Relaxed structures from a DFT study of interstitial O in Ga2O3 (C2/m)

They can include metastable forms and reference structures, such as a clean host or a free molecule. Learned potentials proposed many of the starting structures, and made any amorphous part.

A periodic cell (Ga68O103, charge -2), relaxed in DD-r2SCAN (26.5% exact exchange):
171
Lattice="-3.3153 -4.5262 -11.2031 -1.3831 -12.0698 5.6015 -10.7797 6.0349 -5.6015" pbc="T T T"
Ga -13.407 -1.476 -15.154
Ga -13.419 1.551 -15.128
O -12.931 -4.509 -13.426
O -12.954 -1.516 -13.394
O -12.985 1.457 -13.36
Ga -10.053 -3 -12.886
Ga -10.089 -0.003 -12.843
O -9.075 -1.496 -12.562
Ga -13.235 -6.034 -12.279
Ga -13.28 -3.025 -12.242
Ga -13.314 -0.038 -12.226
O -11.371 -6.03 -11.704
O -11.382 -2.974 -11.604
O -11.412 -0.012 -11.551
O -5.318 -4.521 -11.547
O -13.363 -7.553 -10.899
O -13.357 -4.505 -10.892
O -7.415 -6.03 -10.827
O -7.288 -2.959 -10.847
O -13.45 -1.512 -10.834
Ga -11.472 -7.581 -10.273
Ga -11.459 -4.488 -10.273
Ga -11.597 -10.565 -10.159
Ga -5.54 -6.025 -10.152
Ga -5.403 -2.98 -10.16
Ga -11.56 -1.506 -10.168
Ga -11.572 1.501 -10.154
O -9.563 -7.701 -10.065
O -9.548 -4.378 -10.065
O -3.619 -6.01 -9.833
O -9.656 -1.479 -9.84
O -9.673 1.513 -9.839
Ga -8.636 -9.134 -9.556
Ga -8.943 -6.042 -9.572
Ga -8.604 -2.951 -9.566
Ga -8.672 0.024 -9.562
O -11.072 -6.036 -9.24
O -11.938 -12.074 -9.002
O -11.926 -9.03 -9.036
O -5.844 -7.551 -9.013
O -5.825 -4.502 -9.026
O -11.906 -3.038 -9.043
O -5.806 -1.498 -8.993
O -11.902 -0.011 -9.005
O -11.899 2.989 -8.994
O -13.37 -6.037 -8.609
O -8.237 -12.059 -7.776
O -8.278 -9.056 -7.781
O -8.341 -6.05 -7.836
O -8.269 -3.04 -7.789
O -8.246 0.001 -7.799
Ga -11.702 -6.044 -7.494
Ga -11.51 -9.059 -7.25
Ga -5.467 -4.578 -7.253
Ga -11.506 -3.021 -7.257
Ga -5.34 -13.567 -7.233
Ga -5.362 -10.566 -7.231
Ga -5.416 -7.568 -7.246
Ga -5.306 -1.521 -7.238
Ga -11.451 -0.008 -7.246
Ga -11.472 3.01 -7.239
O -4.355 -12.057 -6.966
O -10.494 -10.559 -6.968
O -4.392 -9.049 -6.982
O -10.601 -7.513 -6.994
O -4.441 -6.061 -6.955
O -10.605 -4.573 -6.998
O -10.482 -1.526 -6.982
O -10.474 1.505 -6.959
O -10.496 4.524 -6.955
O -4.515 -3.109 -6.852
Ga -8.689 -7.538 -6.656
Ga -8.704 -4.562 -6.671
Ga -8.583 -1.518 -6.662
Ga -8.573 1.512 -6.655
Ga -8.545 -13.569 -6.624
Ga -8.591 -10.556 -6.612
Ga -2.61 -3.123 -6.511
O -6.672 -13.544 -5.959
O -6.706 -10.546 -5.962
O -6.753 -7.553 -5.973
O -12.886 -6.04 -5.971
O -6.797 -4.578 -5.976
O -6.714 -1.516 -5.994
O -6.705 1.511 -5.976
O -12.819 -9.108 -5.945
O -8.814 -6.058 -5.26
O -8.792 -3.037 -5.279
O -8.752 0.005 -5.276
O -8.718 -12.051 -5.231
O -8.771 -9.047 -5.246
O -2.698 -4.594 -5.196
O -8.762 3.022 -5.244
O -2.693 -1.642 -5.139
Ga -6.826 -9.064 -4.568
Ga -13.024 -7.55 -4.576
Ga -6.919 -6.051 -4.595
Ga -6.908 -3.038 -4.616
Ga -6.872 0 -4.612
Ga -6.893 3.016 -4.572
Ga -6.803 -12.057 -4.535
O -4.904 -15.009 -4.266
O -4.923 -9.111 -4.271
O -11.11 -4.519 -4.26
O -11.051 -1.484 -4.253
O -4.94 -12.059 -4.244
O -11.114 -7.552 -4.243
O -5.014 -6.061 -4.233
O -5.033 -3.038 -4.204
O -4.996 -0.017 -4.225
O -11.053 1.527 -4.25
Ga -10.095 -9.034 -3.956
Ga -10.149 -6.035 -3.975
Ga -10.111 -3.021 -3.981
Ga -10.061 0.02 -3.975
Ga -3.792 -13.477 -3.862
Ga -3.8 -10.641 -3.869
Ga -4.017 -7.58 -3.936
Ga -4.047 -4.547 -3.928
Ga -4.02 -1.533 -3.916
O -7.257 -1.513 -3.486
O -7.197 -10.546 -3.395
O -7.227 -7.549 -3.429
O -7.259 -4.538 -3.441
O -7.239 1.504 -3.433
O -9.641 -9.038 -2.191
O -3.571 -7.491 -2.168
O -9.658 -6.043 -2.212
O -3.54 -4.498 -2.184
O -9.638 -3.033 -2.233
O -3.534 -1.498 -2.163
O -3.53 1.509 -2.163
O -3.878 -13.808 -2.068
O -3.859 -10.321 -2.075
Ga -6.73 -1.491 -1.756
Ga -6.829 -7.481 -1.657
Ga -6.766 -4.502 -1.691
Ga -6.695 -10.533 -1.639
O -5.764 -3.004 -1.464
O -5.751 0.014 -1.467
O -5.794 -6.003 -1.369
O -11.859 -4.538 -1.379
O -5.754 -12.059 -1.317
Ga -3.791 -12.064 -1.323
O -5.886 -8.954 -1.25
Ga -9.997 -7.531 -1.03
Ga -3.882 -5.996 -1.043
Ga -9.973 -4.526 -1.048
Ga -3.9 -2.989 -1.004
Ga -3.886 0.004 -0.994
Ga -3.979 -8.945 -0.912
O -1.993 -6.031 -0.354
O -8.09 -4.561 -0.405
O -2.029 -9.001 -0.345
O -8.137 -7.517 -0.349
O -2.015 -3.01 -0.344
O -4.009 -4.56 0.349
O -4.068 -7.488 0.406
O -10.151 -6.033 0.369
O -4.068 -10.437 0.459
Ga -2.239 -10.555 1.029
Ga -2.159 -4.524 1.037
Ga -2.166 -7.532 1.051
O -6.404 -9.073 1.425
O -6.382 -6.071 1.374
Ga -5.392 -10.583 1.685
Ga -5.41 -7.576 1.679
O -2.532 -12.071 2.195
O -2.483 -9.02 2.215
O -2.505 -6.022 2.206
Ga -2.083 -12.071 3.95

A periodic cell (Ga68O103, charge +1, net moment 1 μB), relaxed in r2SCAN:
171
Lattice="-3.3555 -4.5596 -11.2827 -1.3864 -12.1589 5.6413 -10.8701 6.0794 -5.6413" pbc="T T T"
Ga -13.522 1.518 -15.257
O -13.043 -4.565 -13.492
O -13.066 -1.501 -13.508
O -13.049 1.536 -13.487
Ga -10.151 -3.03 -12.998
Ga -10.175 -0.011 -12.949
O -9.176 -1.521 -12.666
O -9.214 -4.562 -12.627
Ga -13.437 -3.012 -12.378
Ga -13.435 -6.068 -12.324
Ga -13.408 0.016 -12.339
O -11.515 -2.981 -11.718
O -5.403 -4.562 -11.624
O -11.515 0.022 -11.648
O -11.518 -6.069 -11.548
O -13.595 -4.514 -10.97
O -13.552 -7.584 -10.891
O -7.462 -6.078 -10.917
O -7.46 -3.047 -10.918
O -13.572 -1.497 -10.945
Ga -11.634 -7.742 -10.358
Ga -11.65 -4.381 -10.422
Ga -11.678 -10.701 -10.229
Ga -5.564 -6.077 -10.229
Ga -5.569 -3.044 -10.226
Ga -11.683 -1.433 -10.247
Ga -11.679 1.553 -10.239
O -9.783 -7.609 -9.877
O -3.651 -6.074 -9.913
O -9.814 -4.56 -9.875
O -9.771 -1.5 -9.927
O -9.77 1.539 -9.918
Ga -8.769 -9.138 -9.614
Ga -8.788 -6.077 -9.613
Ga -8.796 -3.028 -9.618
Ga -8.776 0.017 -9.625
O -12.046 -12.194 -9.074
O -12.005 -9.176 -9.093
O -5.918 -7.596 -9.081
O -5.92 -4.56 -9.069
O -12.013 -2.95 -9.128
O -5.908 -1.521 -9.076
O -12.042 0.047 -9.076
O -12.042 3.049 -9.06
O -12.362 -5.333 -8.817
O -12.046 -6.62 -8.69
O -8.273 -9.146 -7.852
O -8.319 -0.003 -7.851
O -8.294 -12.171 -7.848
O -8.321 -6.089 -7.843
O -8.316 -3.036 -7.849
Ga -5.45 -13.675 -7.299
Ga -5.457 -10.638 -7.317
Ga -11.571 -9.156 -7.311
Ga -5.431 -7.587 -7.316
Ga -5.432 -4.553 -7.304
Ga -11.584 -3.063 -7.343
Ga -5.458 -1.524 -7.3
Ga -11.564 -0.006 -7.305
Ga -11.569 3.036 -7.287
O -4.457 -12.156 -7.021
O -10.562 -10.659 -7.023
O -4.461 -9.117 -7.04
O -4.443 -6.071 -7.02
O -10.539 -4.564 -7.006
O -4.449 -3.033 -7.01
O -10.589 -1.54 -7.027
O -10.576 1.517 -7.014
O -10.577 4.561 -7.016
O -10.487 -7.702 -6.934
Ga -11.378 -6.147 -6.835
Ga -8.66 -13.684 -6.686
Ga -8.653 -10.656 -6.685
Ga -8.588 -7.634 -6.689
Ga -8.624 -4.551 -6.686
Ga -2.54 -3.03 -6.679
Ga -8.683 -1.519 -6.688
Ga -8.667 1.52 -6.704
O -6.78 -13.691 -5.995
O -6.767 -10.646 -5.995
O -12.9 -9.096 -6.002
O -6.756 -7.591 -5.998
O -6.769 -4.561 -5.999
O -6.789 -1.525 -5.991
O -6.785 1.518 -6.008
O -12.929 -6.079 -5.915
O -8.825 -12.16 -5.285
O -8.803 -9.135 -5.272
O -8.837 -6.081 -5.282
O -2.699 -4.54 -5.285
O -8.831 -3.041 -5.276
O -2.715 -1.513 -5.266
O -8.84 -0.007 -5.291
O -8.836 3.039 -5.296
Ga -6.942 -12.163 -4.594
Ga -6.94 -9.126 -4.578
Ga -6.931 -6.081 -4.597
Ga -6.95 -3.035 -4.588
Ga -6.956 -0.012 -4.605
Ga -6.94 3.022 -4.612
Ga -13.107 -7.588 -4.531
O -5.037 -15.205 -4.269
O -5.027 -12.162 -4.286
O -5.035 -9.096 -4.282
O -11.164 -7.567 -4.273
O -5.027 -6.07 -4.265
O -11.156 -4.576 -4.265
O -5.046 -3.041 -4.255
O -11.16 -1.528 -4.266
O -5.052 -0.002 -4.251
O -11.162 1.517 -4.264
Ga -4.059 -13.688 -3.971
Ga -4.067 -10.623 -4.009
Ga -10.165 -9.098 -3.994
Ga -4.027 -7.586 -3.987
Ga -4.034 -4.551 -3.981
Ga -10.166 -3.044 -3.972
Ga -4.06 -1.519 -3.968
Ga -10.169 -0.005 -3.983
Ga -10.174 3.043 -3.998
Ga -10.129 -6.075 -3.932
O -7.308 1.511 -3.46
O -7.279 -10.647 -3.432
O -7.3 -7.594 -3.437
O -7.308 -4.564 -3.445
O -7.312 -1.522 -3.417
O -3.595 -13.663 -2.196
O -3.668 -10.639 -2.211
O -9.704 -9.112 -2.217
O -3.563 -7.601 -2.213
O -9.682 -6.085 -2.176
O -3.585 -4.552 -2.203
O -9.703 -3.035 -2.185
O -3.593 -1.521 -2.195
O -3.586 1.509 -2.199
Ga -6.826 -10.638 -1.659
Ga -6.83 -7.6 -1.665
Ga -6.801 -4.574 -1.693
Ga -6.843 -1.521 -1.648
O -5.858 -12.167 -1.354
O -5.842 -9.115 -1.368
O -5.826 -6.089 -1.379
O -11.964 -4.554 -1.368
O -5.858 -3.039 -1.346
Ga -3.916 -6.081 -1.055
Ga -3.961 -12.156 -1.031
Ga -3.932 -9.111 -1.044
Ga -10.058 -7.613 -1.038
Ga -10.069 -4.57 -1.046
Ga -3.931 -3.04 -1.04
Ga -3.933 -0.003 -1.037
O -2.034 -9.149 -0.377
O -8.162 -7.609 -0.355
O -2.033 -6.082 -0.364
O -8.154 -4.591 -0.396
O -2.041 -3.037 -0.353
O -4.098 -10.645 0.365
O -4.082 -7.609 0.351
O -10.216 -6.078 0.362
O -4.093 -4.559 0.355
Ga -2.193 -7.598 1.033
Ga -2.202 -4.559 1.046
Ga -2.224 -10.631 1.089
O -6.42 -9.125 1.378
O -6.409 -6.095 1.369
Ga -5.436 -10.647 1.668
Ga -5.412 -7.613 1.664
O -2.554 -9.11 2.208
O -2.555 -6.083 2.192
O -2.58 -12.146 2.251
Ga -2.092 -12.158 4.014

A periodic cell (Ga68O103), relaxed in r2SCAN:
171
Lattice="-3.3555 -4.5596 -11.2827 -1.3864 -12.1589 5.6413 -10.8701 6.0794 -5.6413" pbc="T T T"
Ga -13.525 1.523 -15.26
O -13.033 -4.558 -13.516
O -13.062 -1.5 -13.508
O -13.06 1.532 -13.487
Ga -10.172 -3.036 -12.971
Ga -10.171 -0.013 -12.948
O -9.179 -1.527 -12.658
O -9.211 -4.562 -12.634
Ga -13.439 -3.013 -12.379
Ga -13.418 -6.055 -12.328
Ga -13.417 0.016 -12.337
O -11.519 -2.995 -11.683
O -11.514 0.023 -11.651
O -11.529 -6.072 -11.576
O -5.399 -4.561 -11.626
O -13.642 -4.46 -11.045
O -13.583 -1.474 -10.95
O -13.55 -7.604 -10.907
O -7.468 -6.073 -10.917
O -7.458 -3.046 -10.91
Ga -11.634 -7.738 -10.324
Ga -11.7 -4.415 -10.336
Ga -11.688 -1.439 -10.255
Ga -11.676 -10.71 -10.232
Ga -5.569 -6.073 -10.235
Ga -5.557 -3.038 -10.225
Ga -11.676 1.554 -10.244
O -9.741 -7.654 -9.93
O -3.655 -6.073 -9.909
O -9.827 -4.567 -9.877
O -9.771 -1.504 -9.923
O -9.764 1.534 -9.914
Ga -8.75 -9.164 -9.613
Ga -8.818 -6.095 -9.619
Ga -8.807 -3.042 -9.62
Ga -8.773 0.01 -9.625
O -12.044 -12.205 -9.073
O -12.001 -9.219 -9.09
O -5.93 -7.592 -9.092
O -5.917 -4.555 -9.073
O -12.055 -2.915 -9.115
O -5.9 -1.516 -9.073
O -12.038 0.053 -9.082
O -12.042 3.051 -9.07
O -12.624 -5.42 -9.014
O -11.875 -6.629 -8.781
O -8.322 -3.044 -7.852
O -8.318 -0.005 -7.851
O -8.292 -12.178 -7.838
O -8.275 -9.152 -7.844
O -8.344 -6.096 -7.846
Ga -5.444 -13.676 -7.3
Ga -5.444 -10.636 -7.314
Ga -11.562 -9.152 -7.313
Ga -5.451 -7.582 -7.325
Ga -5.443 -4.55 -7.305
Ga -11.606 -3.057 -7.347
Ga -5.454 -1.521 -7.296
Ga -11.563 -0.006 -7.313
Ga -11.572 3.036 -7.298
O -4.469 -9.101 -7.072
O -4.448 -12.158 -7.031
O -10.556 -10.664 -7.014
Ga -11.443 -6.146 -7.04
O -4.455 -6.069 -7.028
O -10.571 -4.558 -7.026
O -4.455 -3.035 -7.007
O -10.591 -1.54 -7.029
O -10.575 1.518 -7.019
O -10.582 4.558 -7.008
O -10.506 -7.704 -6.88
Ga -8.66 -13.687 -6.673
Ga -8.648 -10.659 -6.674
Ga -8.615 -7.635 -6.679
Ga -8.656 -4.56 -6.689
Ga -2.542 -3.027 -6.681
Ga -8.686 -1.525 -6.693
Ga -8.664 1.518 -6.701
O -6.772 -13.69 -5.99
O -6.758 -10.652 -5.992
O -12.9 -9.106 -6.005
O -6.765 -7.591 -6
O -6.782 -4.561 -6.005
O -6.793 -1.529 -5.994
O -6.781 1.515 -6.002
O -12.916 -6.077 -5.949
O -8.815 -12.163 -5.277
O -8.792 -9.144 -5.261
O -8.836 -6.075 -5.278
O -2.704 -4.54 -5.288
O -8.839 -3.043 -5.282
O -2.709 -1.515 -5.265
O -8.839 -0.006 -5.298
O -8.837 3.035 -5.293
Ga -6.917 -12.159 -4.586
Ga -6.918 -9.131 -4.575
Ga -13.089 -7.586 -4.56
Ga -6.94 -6.078 -4.6
Ga -6.954 -3.036 -4.594
Ga -6.956 -0.013 -4.6
Ga -6.942 3.012 -4.604
O -5.027 -15.193 -4.263
O -5.004 -12.158 -4.277
O -5.016 -9.117 -4.278
O -5.034 -6.071 -4.27
O -11.16 -4.565 -4.263
O -5.045 -3.04 -4.262
O -11.161 -1.523 -4.274
O -11.163 1.523 -4.277
O -11.166 -7.584 -4.236
O -5.053 -0.009 -4.24
Ga -4.024 -13.677 -3.965
Ga -3.994 -10.642 -3.979
Ga -10.156 -9.105 -3.988
Ga -4.034 -7.593 -3.989
Ga -10.152 -6.075 -3.954
Ga -4.039 -4.554 -3.986
Ga -10.17 -3.04 -3.973
Ga -4.051 -1.523 -3.969
Ga -10.17 0 -3.994
Ga -10.175 3.047 -3.996
O -7.269 -10.647 -3.423
O -7.294 -7.594 -3.44
O -7.306 -4.56 -3.446
O -7.314 -1.524 -3.424
O -7.308 1.506 -3.447
O -3.602 -13.664 -2.184
O -3.762 -10.591 -2.159
O -9.697 -9.115 -2.209
O -3.583 -7.586 -2.209
O -9.691 -6.081 -2.189
O -3.584 -4.546 -2.21
O -9.702 -3.033 -2.193
O -3.582 -1.517 -2.196
O -3.578 1.508 -2.186
Ga -6.809 -10.632 -1.651
Ga -6.845 -7.581 -1.665
Ga -6.809 -4.558 -1.689
Ga -6.856 -1.514 -1.648
O -5.833 -6.074 -1.379
O -11.965 -4.559 -1.37
O -5.85 -3.028 -1.374
O -5.861 -12.169 -1.331
O -5.873 -9.088 -1.331
Ga -3.918 -6.071 -1.059
Ga -3.947 -12.142 -1.038
Ga -3.959 -9.09 -1.026
Ga -10.063 -7.606 -1.042
Ga -10.065 -4.564 -1.045
Ga -3.933 -3.035 -1.043
Ga -3.937 -0.005 -1.031
O -2.044 -9.135 -0.37
O -8.172 -7.604 -0.352
O -2.031 -6.082 -0.369
O -8.155 -4.591 -0.391
O -2.042 -3.035 -0.359
O -4.081 -4.571 0.347
O -4.097 -10.645 0.393
O -4.086 -7.604 0.36
O -10.222 -6.087 0.358
Ga -2.194 -7.6 1.034
Ga -2.199 -4.559 1.04
Ga -2.217 -10.632 1.07
O -6.423 -9.137 1.397
O -6.401 -6.114 1.371
Ga -5.433 -10.657 1.684
Ga -5.412 -7.629 1.675
O -2.566 -12.15 2.235
O -2.55 -9.111 2.208
O -2.554 -6.083 2.193
Ga -2.092 -12.16 4.001

A periodic cell (Ga68O103, charge -2), relaxed in r2SCAN:
171
Lattice="-3.3555 -4.5596 -11.2827 -1.3864 -12.1589 5.6413 -10.8701 6.0794 -5.6413" pbc="T T T"
Ga -13.531 -1.488 -15.26
Ga -13.544 1.562 -15.233
O -13.039 -4.542 -13.522
O -13.062 -1.527 -13.49
O -13.094 1.469 -13.454
Ga -10.146 -3.022 -12.981
Ga -10.182 -0.004 -12.936
O -9.161 -1.508 -12.652
Ga -13.353 -6.078 -12.369
Ga -13.398 -3.047 -12.332
Ga -13.432 -0.038 -12.316
O -11.473 -6.074 -11.784
O -11.484 -2.995 -11.685
O -5.373 -4.554 -11.626
O -11.515 -0.01 -11.631
O -13.481 -7.609 -10.979
O -13.475 -4.538 -10.974
O -7.488 -6.074 -10.905
O -7.358 -2.981 -10.925
O -13.569 -1.522 -10.914
Ga -11.573 -7.638 -10.346
Ga -11.56 -4.519 -10.346
Ga -11.702 -10.644 -10.228
Ga -5.597 -6.07 -10.223
Ga -5.456 -3.002 -10.231
Ga -11.663 -1.517 -10.239
Ga -11.673 1.512 -10.225
O -9.648 -7.76 -10.138
O -9.633 -4.409 -10.138
O -3.661 -6.056 -9.9
O -9.744 -1.489 -9.908
O -9.761 1.526 -9.906
Ga -8.715 -9.203 -9.621
Ga -9.027 -6.087 -9.636
Ga -8.684 -2.971 -9.632
Ga -8.751 0.025 -9.629
O -11.165 -6.081 -9.304
O -12.05 -12.165 -9.066
O -12.04 -9.098 -9.1
O -5.911 -7.608 -9.077
O -5.891 -4.536 -9.091
O -12.02 -3.06 -9.107
O -5.871 -1.509 -9.058
O -12.015 -0.01 -9.07
O -12.013 3.012 -9.058
O -13.485 -6.08 -8.676
O -8.406 -6.095 -7.891
O -8.31 0.002 -7.855
O -8.3 -12.149 -7.831
O -8.343 -9.124 -7.835
O -8.333 -3.062 -7.844
Ga -11.804 -6.089 -7.547
Ga -5.391 -13.667 -7.288
Ga -5.413 -10.644 -7.285
Ga -11.607 -9.126 -7.303
Ga -5.467 -7.623 -7.3
Ga -5.519 -4.612 -7.307
Ga -11.604 -3.044 -7.31
Ga -5.357 -1.533 -7.293
Ga -11.549 -0.008 -7.299
Ga -11.571 3.032 -7.293
O -4.397 -12.147 -7.02
O -10.584 -10.637 -7.02
O -4.435 -9.116 -7.035
O -10.691 -7.569 -7.045
O -4.484 -6.106 -7.007
O -10.695 -4.607 -7.05
O -10.572 -1.537 -7.034
O -10.565 1.517 -7.011
O -10.587 4.557 -7.007
O -4.56 -3.133 -6.902
Ga -8.619 -13.67 -6.672
Ga -8.666 -10.635 -6.659
Ga -8.765 -7.594 -6.704
Ga -8.781 -4.596 -6.72
Ga -8.658 -1.529 -6.711
Ga -8.649 1.524 -6.704
Ga -2.64 -3.146 -6.558
O -6.73 -13.644 -5.999
O -6.764 -10.625 -6.002
O -12.926 -9.172 -5.984
O -6.812 -7.608 -6.013
O -12.988 -6.085 -6.01
O -6.857 -4.612 -6.017
O -6.773 -1.528 -6.034
O -6.765 1.524 -6.016
O -8.792 -12.141 -5.27
O -8.845 -9.113 -5.285
O -8.89 -6.102 -5.298
O -8.867 -3.059 -5.32
O -8.827 0.005 -5.316
O -8.838 3.044 -5.284
O -2.727 -4.626 -5.235
O -2.721 -1.644 -5.18
Ga -6.858 -12.146 -4.567
Ga -6.882 -9.13 -4.599
Ga -13.13 -7.606 -4.607
Ga -6.978 -6.095 -4.626
Ga -6.966 -3.059 -4.649
Ga -6.93 0 -4.644
Ga -6.951 3.037 -4.604
O -4.947 -15.119 -4.293
O -4.981 -12.148 -4.275
O -4.965 -9.179 -4.299
O -11.205 -7.608 -4.27
O -5.058 -6.105 -4.261
O -11.2 -4.553 -4.288
O -11.142 -1.496 -4.282
O -5.04 -0.017 -4.252
O -11.144 1.537 -4.279
O -5.076 -3.059 -4.233
Ga -10.177 -9.101 -3.981
Ga -4.054 -7.635 -3.962
Ga -10.232 -6.08 -4
Ga -4.084 -4.579 -3.953
Ga -10.193 -3.044 -4.007
Ga -10.144 0.019 -4.001
Ga -3.824 -13.576 -3.886
Ga -3.832 -10.719 -3.894
Ga -4.054 -1.543 -3.941
O -7.296 -7.604 -3.453
O -7.328 -4.57 -3.466
O -7.328 -1.523 -3.511
O -7.309 1.515 -3.458
O -7.265 -10.623 -3.42
O -9.709 -9.104 -2.207
O -3.592 -7.547 -2.184
O -9.726 -6.087 -2.227
O -3.561 -4.53 -2.199
O -9.705 -3.056 -2.248
O -3.554 -1.509 -2.177
O -3.55 1.519 -2.177
O -3.912 -13.907 -2.078
O -3.893 -10.399 -2.085
Ga -6.785 -1.502 -1.771
Ga -6.749 -10.61 -1.654
Ga -6.885 -7.535 -1.671
Ga -6.819 -4.535 -1.705
O -5.81 -3.025 -1.479
O -5.797 0.014 -1.482
O -5.84 -6.048 -1.38
O -11.952 -4.571 -1.392
Ga -3.827 -12.153 -1.318
O -5.806 -12.148 -1.324
O -5.935 -9.019 -1.259
Ga -3.913 -6.04 -1.054
Ga -10.052 -4.559 -1.057
Ga -10.076 -7.587 -1.038
Ga -3.932 -3.01 -1.012
Ga -3.917 0.003 -1.001
Ga -4.013 -9.01 -0.919
O -2.009 -6.077 -0.355
O -8.152 -4.595 -0.406
O -2.046 -9.071 -0.345
O -8.2 -7.572 -0.348
O -2.031 -3.032 -0.344
O -4.04 -4.594 0.349
O -4.1 -7.544 0.407
O -10.23 -6.077 0.37
O -4.1 -10.525 0.457
Ga -2.254 -10.633 1.038
Ga -2.174 -4.558 1.045
Ga -2.181 -7.588 1.06
O -6.45 -9.142 1.439
O -6.43 -6.117 1.386
Ga -5.429 -10.663 1.7
Ga -5.451 -7.632 1.694
O -2.557 -12.16 2.21
O -2.51 -9.088 2.229
O -2.531 -6.067 2.22
Ga -2.094 -12.16 3.976
